Relaxed crystal structures

W7N9 (P63/mcm), no spin, relaxed in r2SCAN:
{"group": "P6_3/mcm", "cell": {"a": 4.982, "c": 15.691}, "sites": [["W", "2b", 0, 0, 0], ["W", "12k", 0.6625, 0, 0.1585], ["N", "6g", 0.3288, 0, 0.25], ["N", "12k", 0.3303, 0, 0.0794]]}

InW3Te3 (P63/m), relaxed in r2SCAN:
{"group": "P6_3/m", "cell": {"a": 9.711, "c": 4.554}, "sites": [["In", "2c", "1/3", "2/3", 0.25], ["W", "6h", 0.1688, 0.1429, 0.75], ["Te", "6h", 0.3667, 0.3095, 0.25]]}

W2As3 (C2/m), relaxed in r2SCAN:
{"group": "C2/m", "cell": {"a": 12.957, "b": 3.316, "c": 8.688, "beta": 108}, "sites": [["W", "4i", 0.3271, 0, 0.1383], ["W", "4i", 0.1763, 0, 0.3741], ["As", "4i", 0.679, 0, 0.1487], ["As", "4i", 0.3895, 0, 0.4564], ["As", "4i", 0.9802, 0, 0.1977]]}

W3TcAs8 (C2/m), relaxed in r2SCAN:
{"group": "C2/m", "cell": {"a": 13.439, "b": 3.371, "c": 18.049, "beta": 96.21}, "sites": [["Tc", "4i", 0.3553, 0, 0.0992], ["W", "4i", 0.35, 0, 0.5995], ["W", "4i", 0.851, 0, 0.3481], ["W", "4i", 0.8482, 0, 0.8499], ["As", "4i", 0.8029, 0, 0.1973], ["As", "4i", 0.8012, 0, 0.7012], ["As", "4i", 0.3037, 0, 0.4499], ["As", "4i", 0.3041, 0, 0.9509], ["As", "4i", 0.0167, 0, 0.4351], ["As", "4i", 0.017, 0, 0.9353], ["As", "4i", 0.5177, 0, 0.1841], ["As", "4i", 0.5151, 0, 0.6862]]}

W5TcAs12 (P-1), relaxed in r2SCAN:
{"group": "P-1", "cell": {"a": 6.956, "b": 6.695, "c": 13.684, "alpha": 82.9, "beta": 94.17, "gamma": 75.98}, "sites": [["Tc", "2i", 0.714, 0.7811, 0.1336], ["W", "2i", 0.7027, 0.2981, 0.1315], ["W", "2i", 0.3049, 0.8694, 0.2008], ["W", "2i", 0.2977, 0.3789, 0.2013], ["W", "2i", 0.7013, 0.458, 0.4652], ["W", "2i", 0.701, 0.959, 0.4656], ["As", "2i", 0.3875, 0.6321, 0.0657], ["As", "2i", 0.3953, 0.1363, 0.0666], ["As", "2i", 0.6078, 0.5321, 0.2664], ["As", "2i", 0.6029, 0.0336, 0.2642], ["As", "2i", 0.3945, 0.8013, 0.3999], ["As", "2i", 0.3961, 0.3011, 0.399], ["As", "2i", 0.9701, 0.4864, 0.0856], ["As", "2i", 0.9672, 0.9852, 0.0868], ["As", "2i", 0.0327, 0.6795, 0.2476], ["As", "2i", 0.0346, 0.1795, 0.2463], ["As", "2i", 0.968, 0.6541, 0.4198], ["As", "2i", 0.9693, 0.1521, 0.4188]]}

W5TcAs12 (P-1), relaxed in r2SCAN:
{"group": "P-1", "cell": {"a": 6.959, "b": 10.033, "c": 9.057, "alpha": 89.91, "beta": 95.93, "gamma": 75.95}, "sites": [["Tc", "2i", 0.7138, 0.8826, 0.2009], ["W", "2i", 0.7033, 0.2172, 0.1976], ["W", "2i", 0.6999, 0.5497, 0.1974], ["W", "2i", 0.3061, 0.9475, 0.3008], ["W", "2i", 0.2993, 0.2849, 0.3029], ["W", "2i", 0.2952, 0.6167, 0.302], ["As", "2i", 0.3872, 0.7658, 0.0994], ["As", "2i", 0.3953, 0.1014, 0.0991], ["As", "2i", 0.3916, 0.435, 0.0997], ["As", "2i", 0.6058, 0.7329, 0.3984], ["As", "2i", 0.6018, 0.0672, 0.3982], ["As", "2i", 0.6053, 0.3985, 0.4008], ["As", "2i", 0.9657, 0.6733, 0.1303], ["As", "2i", 0.969, 0.0052, 0.1301], ["As", "2i", 0.9696, 0.3381, 0.1282], ["As", "2i", 0.0331, 0.8288, 0.3715], ["As", "2i", 0.0337, 0.1603, 0.3701], ["As", "2i", 0.0298, 0.4949, 0.3708]]}

W5TcAs12 (P1), relaxed in r2SCAN:
{"group": "P1", "cell": {"a": 6.941, "b": 10.08, "c": 9.045, "alpha": 89.99, "beta": 96.04, "gamma": 75.95}, "sites": [["Tc", "1a", 0.2068, 0.9518, 0.9492], ["Tc", "1a", 0.2127, 0.313, 0.9495], ["W", "1a", 0.2021, 0.633, 0.9482], ["W", "1a", 0.7989, 0.0292, 0.0516], ["W", "1a", 0.7961, 0.7008, 0.0521], ["W", "1a", 0.805, 0.3702, 0.0518], ["W", "1a", 0.1987, 0.1341, 0.4484], ["W", "1a", 0.2022, 0.4658, 0.4475], ["W", "1a", 0.2003, 0.8002, 0.447], ["W", "1a", 0.7976, 0.869, 0.5526], ["W", "1a", 0.8001, 0.5325, 0.5527], ["W", "1a", 0.7977, 0.1995, 0.5522], ["As", "1a", 0.1045, 0.9819, 0.6518], ["As", "1a", 0.1067, 0.3165, 0.6527], ["As", "1a", 0.1062, 0.6492, 0.65], ["As", "1a", 0.8961, 0.018, 0.3492], ["As", "1a", 0.8948, 0.6845, 0.3499], ["As", "1a", 0.8987, 0.3499, 0.3501], ["As", "1a", 0.1039, 0.1497, 0.1396], ["As", "1a", 0.1081, 0.4841, 0.1512], ["As", "1a", 0.1047, 0.8138, 0.1503], ["As", "1a", 0.8876, 0.8512, 0.8493], ["As", "1a", 0.8921, 0.5198, 0.8498], ["As", "1a", 0.8912, 0.1831, 0.8523], ["As", "1a", 0.5295, 0.9096, 0.1205], ["As", "1a", 0.5384, 0.2462, 0.1195], ["As", "1a", 0.5331, 0.5781, 0.1219], ["As", "1a", 0.453, 0.0906, 0.8851], ["As", "1a", 0.4683, 0.7537, 0.8777], ["As", "1a", 0.472, 0.4242, 0.8786], ["As", "1a", 0.5292, 0.0792, 0.625], ["As", "1a", 0.5331, 0.4104, 0.6205], ["As", "1a", 0.5325, 0.7448, 0.6198], ["As", "1a", 0.4668, 0.9234, 0.3798], ["As", "1a", 0.4692, 0.5884, 0.3799], ["As", "1a", 0.4689, 0.2545, 0.3783]]}
